Relaxed crystal structures

NaCuZnTe2 (I-4m2), relaxed in r2SCAN:
{"group": "I-4m2", "cell": {"a": 4.163, "c": 14.662}, "sites": [["Na", "2a", 0, 0, 0], ["Cu", "2c", 0, 0.5, 0.25], ["Zn", "2d", 0, 0.5, 0.75], ["Te", "4e", 0, 0, 0.365]]}

NaAgTe (P63/mmc), relaxed in r2SCAN:
{"group": "P6_3/mmc", "cell": {"a": 4.757, "c": 8.078}, "sites": [["Na", "2a", 0, 0, 0], ["Ag", "2c", "1/3", "2/3", 0.25], ["Te", "2d", "1/3", "2/3", 0.75]]}

NaAgTe (P-6m2), relaxed in r2SCAN:
{"group": "P-6m2", "cell": {"a": 4.703, "c": 4.439}, "sites": [["Na", "1a", 0, 0, 0], ["Ag", "1d", "1/3", "2/3", 0.5], ["Te", "1f", "2/3", "1/3", 0.5]]}

NaGaTe2 (C2/c), relaxed in r2SCAN:
{"group": "C2/c", "cell": {"a": 9.7, "b": 9.356, "c": 6.85, "beta": 128.03}, "sites": [["Na", "4e", 0, 0.0769, 0.25], ["Ga", "4e", 0, 0.5055, 0.25], ["Te", "8f", 0.1924, 0.352, 0.1753]]}
